Relaxed structures from a DFT study of Ge on Si's site next to interstitial H in Si (Fd-3m)

They can include metastable forms, forms that only their symmetry keeps from distorting, and reference structures, such as a clean host or a free molecule. Many lattices were held, and may come from another functional. Learned potentials proposed many of the starting structures, and made any amorphous part.

A supercell with the defect (1 Ge, 1 H and 215 Si atoms, charge +1), relaxed in r2SCAN:
217
Lattice="16.3327 0 0 0 0 16.3327 0 -16.3327 0" pbc="T T T"
Si 11.567 -15.653 0.682
Si 0.683 -15.65 0.688
Si 6.135 -15.648 0.692
Si 3.41 -12.923 0.69
Si 8.85 -12.928 0.683
Si 14.291 -12.929 0.683
Si 0.685 -10.197 0.692
Si 6.127 -10.206 0.683
Si 11.569 -10.208 0.681
Si 3.405 -7.483 0.683
Si 8.847 -7.486 0.682
Si 14.289 -7.489 0.682
Si 0.68 -4.765 0.682
Si 6.125 -4.764 0.681
Si 11.566 -4.767 0.68
Si 3.403 -2.042 0.683
Si 8.844 -2.043 0.682
Si 14.288 -2.045 0.685
Si 4.768 -14.289 2.046
Si 10.209 -14.29 2.042
Si 15.652 -14.289 2.043
Si 2.044 -11.564 2.046
Si 7.487 -11.567 2.042
Si 12.929 -11.568 2.041
Si 4.765 -8.845 2.042
Si 10.208 -8.847 2.041
Si 15.651 -8.845 2.043
Si 2.043 -6.124 2.042
Si 7.486 -6.125 2.041
Si 12.927 -6.128 2.038
Si 4.764 -3.404 2.041
Si 10.205 -3.405 2.038
Si 15.652 -3.405 2.041
Si 2.044 -0.68 2.043
Si 7.487 -0.681 2.043
Si 12.928 -0.681 2.041
Si 3.405 -15.652 3.402
Si 8.842 -15.651 3.397
Si 14.289 -15.652 3.4
Si 0.681 -12.928 3.402
Si 6.127 -12.928 3.406
Si 11.568 -12.929 3.402
Si 3.405 -10.206 3.406
Si 8.847 -10.208 3.403
Si 14.29 -10.208 3.401
Si 0.682 -7.491 3.398
Si 6.125 -7.486 3.403
Si 11.567 -7.488 3.402
Si 3.404 -4.764 3.402
Si 8.845 -4.765 3.402
Si 14.289 -4.769 3.397
Si 0.681 -2.044 3.4
Si 6.125 -2.043 3.401
Si 11.564 -2.044 3.397
Si 15.647 -6.14 4.748
Si 10.192 -0.685 4.748
Si 2.045 -14.288 4.759
Si 7.487 -14.29 4.763
Si 12.93 -14.29 4.76
Si 4.766 -11.567 4.764
Si 10.208 -11.569 4.762
Si 15.653 -11.565 4.76
Si 2.043 -8.846 4.763
Si 7.486 -8.847 4.763
Si 12.928 -8.85 4.761
Si 4.764 -6.125 4.762
Si 10.206 -6.127 4.761
Si 2.043 -3.403 4.76
Si 7.483 -3.405 4.761
Si 12.923 -3.41 4.753
Si 4.768 -0.679 4.76
Si 15.65 -0.683 4.755
Si 0.679 -15.654 6.11
Si 6.126 -15.652 6.123
Si 11.54 -15.647 6.096
Si 3.403 -12.929 6.124
Si 8.846 -12.928 6.124
Si 14.289 -12.923 6.119
Si 0.68 -10.207 6.123
Si 6.125 -10.207 6.125
Si 11.567 -10.209 6.123
Si 3.404 -7.487 6.124
Si 8.846 -7.487 6.124
Si 14.289 -7.491 6.121
Si 0.685 -4.792 6.096
Si 6.124 -4.766 6.123
Si 11.566 -4.767 6.122
Si 3.41 -2.044 6.119
Si 8.841 -2.044 6.121
Si 14.285 -2.048 6.107
Si 15.637 -3.449 7.438
Si 12.883 -0.696 7.438
Si 4.767 -14.288 7.482
Si 10.205 -14.29 7.485
Si 15.665 -14.282 7.467
Si 2.045 -11.566 7.482
Si 7.487 -11.568 7.484
Si 12.93 -11.567 7.485
Si 4.765 -8.846 7.484
Si 10.206 -8.85 7.483
Si 15.652 -8.847 7.483
Si 2.043 -6.128 7.485
Si 7.483 -6.127 7.483
Si 12.923 -6.134 7.479
Si 4.766 -3.403 7.485
Si 10.199 -3.409 7.479
Si 2.051 -0.668 7.467
Si 7.486 -0.68 7.483
Si 3.416 -15.658 8.848
Si 8.844 -15.652 8.844
Si 14.201 -15.598 8.756
Si 0.674 -12.917 8.848
Si 6.128 -12.929 8.847
Si 11.563 -12.923 8.845
Si 3.404 -10.205 8.847
Si 8.845 -10.208 8.846
Si 14.289 -10.204 8.844
Si 0.681 -7.489 8.844
Si 6.125 -7.488 8.846
Si 11.564 -7.492 8.845
Si 3.41 -4.771 8.845
Si 8.841 -4.768 8.845
Si 14.286 -4.781 8.842
Si 0.735 -2.131 8.757
Si 6.129 -2.044 8.844
Si 11.551 -2.047 8.842
Ge 15.386 -0.947 9.947
Si 7.488 -14.288 10.207
Si 12.912 -14.282 10.218
Si 2.109 -14.223 10.187
Si 10.204 -11.565 10.208
Si 15.654 -11.555 10.209
Si 4.788 -11.545 10.204
Si 2.044 -8.844 10.207
Si 7.489 -8.844 10.206
Si 12.928 -8.847 10.207
Si 4.768 -6.128 10.208
Si 10.194 -6.139 10.203
Si 15.65 -6.133 10.205
Si 2.051 -3.422 10.218
Si 7.486 -3.405 10.207
Si 12.885 -3.447 10.193
Si 4.777 -0.679 10.208
Si 10.2 -0.683 10.205
H 0.026 -16.303 10.874
Si 11.555 -15.654 11.568
Si 6.132 -15.649 11.572
Si 3.444 -12.889 11.586
Si 8.847 -12.928 11.57
Si 14.292 -12.919 11.562
Si 0.683 -10.201 11.572
Si 6.137 -10.196 11.574
Si 11.567 -10.207 11.569
Si 3.405 -7.486 11.57
Si 8.842 -7.49 11.572
Si 14.288 -7.489 11.57
Si 0.679 -4.778 11.568
Si 6.125 -4.765 11.569
Si 11.541 -4.791 11.575
Si 14.201 -2.132 11.63
Si 3.414 -2.04 11.561
Si 8.843 -2.044 11.57
Si 0.915 -15.417 11.799
Si 4.781 -14.284 12.937
Si 10.204 -14.288 12.933
Si 2.049 -11.552 12.937
Si 7.491 -11.565 12.932
Si 12.928 -11.567 12.931
Si 4.768 -8.842 12.932
Si 10.209 -8.847 12.931
Si 15.652 -8.845 12.932
Si 2.044 -6.129 12.933
Si 7.486 -6.124 12.931
Si 12.929 -6.129 12.931
Si 4.766 -3.405 12.931
Si 10.204 -3.404 12.931
Si 15.663 -3.424 12.942
Si 7.488 -0.68 12.932
Si 12.909 -0.67 12.942
Si 15.632 -14.228 12.993
Si 2.105 -0.701 12.993
Si 8.846 -15.652 14.294
Si 14.292 -15.66 14.304
Si 3.442 -15.637 14.33
Si 0.696 -12.891 14.331
Si 6.134 -12.923 14.299
Si 11.568 -12.93 14.292
Si 3.41 -10.198 14.299
Si 8.85 -10.206 14.294
Si 14.291 -10.206 14.292
Si 0.681 -7.487 14.294
Si 6.127 -7.483 14.294
Si 11.568 -7.488 14.293
Si 3.403 -4.764 14.291
Si 8.845 -4.765 14.293
Si 14.287 -4.773 14.301
Si 0.672 -2.041 14.304
Si 6.127 -2.042 14.292
Si 11.56 -2.046 14.301
Si 2.049 -14.284 15.668
Si 7.491 -14.289 15.656
Si 12.928 -14.289 15.654
Si 4.767 -11.565 15.655
Si 10.21 -11.568 15.653
Si 15.65 -11.547 15.674
Si 2.044 -8.842 15.656
Si 7.487 -8.846 15.653
Si 12.929 -8.847 15.652
Si 4.765 -6.123 15.653
Si 10.207 -6.126 15.652
Si 15.653 -6.129 15.657
Si 2.044 -3.405 15.654
Si 7.485 -3.404 15.652
Si 12.929 -3.404 15.655
Si 4.786 -0.683 15.674
Si 10.204 -0.68 15.657
Si 15.653 -0.68 15.666
